Relaxed surfaces of AcGaN2 (P212121)

Miller indices refer to the conventional cell with roughly a = 5.8 Å, b = 5.8 Å, c = 7.4 Å. A slab's termination, or an adsorbate's site, needn't be the most stable one. Unless it was free, the lattice is the bulk crystal's, which may come from another functional.

A (011) slab (12 Ac, 12 Ga and 24 N atoms), relaxed in r2SCAN with the first 20 atoms held:
48
Lattice="5.7665 0 0 0 9.3931 0 0 0 29.9625" pbc="T T F"
Ac 0.035 7.57 12.441
N 1.951 5.811 12.605
N 4.834 1.832 12.816
Ac 2.918 0.074 12.98
Ac 5.732 4.324 13.559
N 1.756 2.442 14.063
Ga 0.13 1.295 14.439
Ga 2.753 6.046 14.369
N 4.01 7.562 14.389
N 0.932 8.923 14.661
N 3.815 4.613 15.302
Ga 3.013 2.848 15.524
N 1.127 5.975 15.573
Ga 5.637 7.491 15.594
N 4.639 1.702 15.9
Ac 2.849 9.213 16.403
Ac 0.035 4.07 16.983
N 1.951 2.311 17.147
N 4.834 7.726 17.357
Ac 2.918 5.967 17.521
N 1.542 0.506 8.246
Ac 0.229 2.392 8.186
Ac 5.765 8.181 8.964
N 4.276 1.516 9.678
N 1.426 6.359 9.731
Ga 2.762 0.259 9.755
N 0.866 3.185 10.36
Ga 0.336 4.995 10.351
N 3.821 8.192 10.708
Ga 2.95 6.492 10.97
N 1.199 0.096 11.105
Ga 5.68 1.528 11.126
N 4.534 5.294 11.328
Ac 3.005 3.295 11.59
Ac 0.122 0.849 18.373
N 1.651 8.242 18.634
Ga 2.796 2.616 18.836
N 4.082 4.047 18.858
Ga 0.067 7.045 18.992
N 0.938 5.345 19.255
N 3.749 0.959 19.602
Ga 3.219 8.542 19.611
Ga 5.645 3.885 20.208
N 4.309 7.177 20.231
N 1.393 2.628 20.285
Ac 2.882 5.356 20.998
N 4.425 3.638 21.716
Ac 3.113 1.751 21.776

A (110) slab (12 Ac, 12 Ga and 24 N atoms), relaxed in r2SCAN with the first 16 atoms held:
48
Lattice="7.4403 0 0 0 8.1317 0 0 0 26.9822" pbc="T T F"
N 1.511 5.354 11.966
N 5.929 1.479 12.159
Ac 0.916 2.773 12.186
Ga 0.946 7.244 12.361
Ga 4.666 2.932 12.482
N 2.209 0.565 12.684
Ac 4.636 7.404 12.656
N 5.232 4.823 12.877
N 7.173 6.994 13.892
Ac 2.805 4.843 14.17
N 3.988 2.482 14.336
Ga 6.494 5.137 14.331
Ga 2.774 0.95 14.577
N 0.267 3.605 14.573
Ac 6.525 1.244 14.738
N 3.453 7.225 15.016
Ac 0.617 6.982 7.929
N 2.267 1.919 8.014
N 5.998 5.763 8.107
Ac 4.427 3.2 8.285
Ga 1.141 3.258 8.602
N 1.791 5.046 8.741
Ga 4.917 7.107 8.743
N 5.141 0.849 8.824
N 7.197 2.901 9.852
Ac 2.767 0.776 10.117
Ga 6.464 1.117 10.239
N 4.016 6.583 10.341
N 0.261 7.699 10.386
Ga 2.756 5.102 10.48
Ac 6.564 5.221 10.623
N 3.548 3.246 10.796
N 1.614 1.301 16.154
Ac 0.969 6.866 16.282
N 5.942 5.629 16.352
Ga 0.946 3.176 16.46
Ga 4.578 7.062 16.562
Ac 4.728 3.218 16.72
N 2.143 4.678 16.66
N 5.213 0.737 16.973
N 7.075 2.957 17.891
Ga 6.728 1.089 18.111
Ga 2.9 4.931 18.4
N 3.814 6.615 18.422
Ac 2.651 0.905 18.616
N 0.249 7.686 18.621
Ac 6.188 5.61 18.825
N 3.556 3.266 18.896

A (101) slab (12 Ac, 12 Ga and 24 N atoms), relaxed in r2SCAN with the first 18 atoms held:
48
Lattice="5.7334 0 0 0 9.4133 0 0 0 29.3039" pbc="T T F"
N 3.347 8.126 12.288
N 0.48 4.228 12.458
Ac 3.934 5.409 12.924
Ac 1.799 0.745 12.979
N 3.003 2.941 13.702
Ga 4.344 8.586 13.989
N 5.598 7.097 14.129
N 5.254 0.902 14.24
Ga 1.389 4.038 14.195
Ga 4.256 2.435 15.109
N 2.387 5.571 15.064
N 2.731 8.79 15.175
Ga 1.478 7.3 15.314
N 0.136 3.532 15.602
Ac 4.666 5.728 16.325
Ac 1.067 1.064 16.38
N 3.347 2.245 16.846
N 0.48 7.76 17.016
N 0.464 0.317 7.978
Ac 1.23 7.515 8.067
Ac 4.212 1.491 8.35
N 2.911 8.77 9.226
N 5.431 3.47 9.562
Ga 1.401 0.614 9.698
Ga 4.434 5.069 9.705
N 5.303 6.747 9.785
N 2.402 2.039 10.507
N 2.713 5.209 10.492
Ga 4.234 8.274 10.534
Ga 1.445 3.736 10.596
N 0.058 0.057 11.011
Ac 4.637 2.213 11.797
Ac 1.137 6.909 11.758
Ac 1.77 4.26 17.507
Ac 4.004 8.977 17.546
N 2.924 6.416 18.293
Ga 4.312 2.736 18.708
N 5.579 1.264 18.812
N 5.269 4.433 18.796
Ga 1.367 7.612 18.77
N 2.436 9.14 19.518
Ga 1.567 1.404 19.598
Ga 4.267 5.859 19.606
N 2.564 3.003 19.742
N 0.044 7.116 20.078
Ac 1.345 4.982 20.954
Ac 4.097 8.371 21.237
N 3.331 6.156 21.326

A (102) slab (16 Ac, 16 Ga and 32 N atoms), relaxed in r2SCAN:
64
Lattice="5.7334 0 0 0 13.7247 0 0 0 27.8795" pbc="T T F"
Ac 1.35 0.896 8.139
N 2.92 12.871 8.245
N 3.097 2.357 8.634
Ac 1.631 4.447 8.558
N 2.673 6.573 8.738
Ga 1.61 8.068 8.917
Ga 1.875 11.584 9.022
N 2.307 9.786 9.151
N 5.243 5.056 9.841
Ga 4.293 3.373 9.898
Ga 4.218 6.727 9.889
N 0.03 8.017 9.944
Ac 4.658 10.237 9.887
N 0.447 12.416 9.972
Ac 4.099 0.146 10.135
N 0.004 2.086 10.335
N 2.684 4.02 10.997
Ga 1.446 2.626 11.558
Ac 1.081 6.043 11.587
N 3.332 7.304 11.621
N 2.99 11.717 11.557
Ga 1.41 12.937 11.685
Ac 1.762 9.49 11.832
N 2.35 0.941 12.082
N 5.185 9.978 12.762
Ac 3.916 4.882 13.004
N 0.444 3.605 13.093
Ga 4.309 8.252 13.08
Ga 4.245 11.709 13.074
N 0.123 12.904 13.148
Ac 4.687 1.505 13.203
N 5.569 6.915 13.7
N 2.703 8.826 14.179
Ac 1.82 0.512 14.677
N 2.99 2.837 14.732
Ga 1.378 4.032 14.806
Ga 1.442 7.489 14.799
N 3.31 12.137 14.787
Ac 1.05 10.86 14.876
N 2.318 5.763 15.117
N 5.217 1.075 15.797
Ac 4.629 6.251 16.048
Ga 4.276 2.805 16.195
N 0.124 4.024 16.322
N 0.465 8.437 16.258
Ac 3.948 9.698 16.292
Ga 4.313 13.115 16.321
N 5.551 11.721 16.883
N 2.87 13.655 17.544
Ac 1.232 1.871 17.744
N 3.313 3.325 17.907
N 2.897 7.724 17.936
Ac 1.792 5.505 17.992
Ga 1.351 9.014 17.99
N 2.376 10.686 18.038
Ga 1.426 12.368 17.982
N 5.174 5.956 18.728
Ga 4.741 4.157 18.858
Ga 4.477 7.674 18.963
N 5.539 9.168 19.142
N 0.23 13.384 19.246
Ac 4.498 11.295 19.321
N 0.053 2.871 19.634
Ac 4.217 1.12 19.74

A (012) slab (16 Ac, 16 Ga and 32 N atoms), relaxed in r2SCAN:
64
Lattice="5.7665 0 0 0 13.6692 0 0 0 27.6937" pbc="T T F"
N 1.385 0.228 8.183
N 1.621 10.258 8.408
Ac 0.054 11.941 8.414
N 0.89 3.354 8.499
Ac 0.036 8.432 8.595
Ga 0.321 1.615 8.708
Ga 0.327 5.065 8.825
N 1.437 6.555 8.773
Ac 3.065 3.19 9.531
N 4.543 5.146 9.883
Ga 2.699 9.675 9.91
Ac 2.893 13.29 9.935
Ga 2.947 6.343 9.978
N 4.806 1.288 10.075
N 4.05 11.019 10.347
N 3.795 8.027 10.351
N 1.105 9.108 11.086
N 0.894 12.206 11.146
N 1.961 5.121 11.275
Ga 0.091 0.254 11.513
N 1.718 1.487 11.536
Ga 5.592 10.555 11.485
Ac 0.081 3.414 11.711
Ac 0.013 6.886 11.701
Ac 2.894 8.463 12.848
Ac 2.782 11.863 12.934
N 4.564 0.144 12.965
Ga 2.771 4.759 13.031
Ga 2.974 1.382 13.06
N 4.8 10.212 13.284
N 3.81 3.098 13.428
N 3.987 6.207 13.574
N 1.104 4.298 14.12
N 0.927 7.406 14.266
N 1.917 0.293 14.409
Ga 0.091 9.123 14.633
Ga 5.654 5.745 14.663
N 1.681 10.36 14.729
Ac 0.011 2.042 14.845
Ac 5.665 12.311 14.76
Ac 2.896 3.618 15.992
Ac 2.964 7.091 15.983
N 4.601 9.018 16.158
Ga 2.974 10.25 16.181
Ga 2.709 13.619 16.209
N 4.845 5.383 16.419
N 3.777 11.968 16.548
N 3.988 1.396 16.607
N 0.912 2.477 17.343
N 1.166 13.155 17.347
N 1.923 9.216 17.619
Ga 0.064 4.162 17.715
Ga 5.582 0.829 17.784
N 1.659 5.358 17.811
Ac 0.01 10.884 17.758
Ac 0.182 7.314 18.163
N 4.32 3.95 18.921
Ga 3.21 5.439 18.869
Ga 3.204 8.889 18.986
Ac 2.919 2.072 19.098
N 3.773 7.151 19.195
N 4.505 0.247 19.286
Ac 2.937 12.232 19.28
N 4.268 10.277 19.51
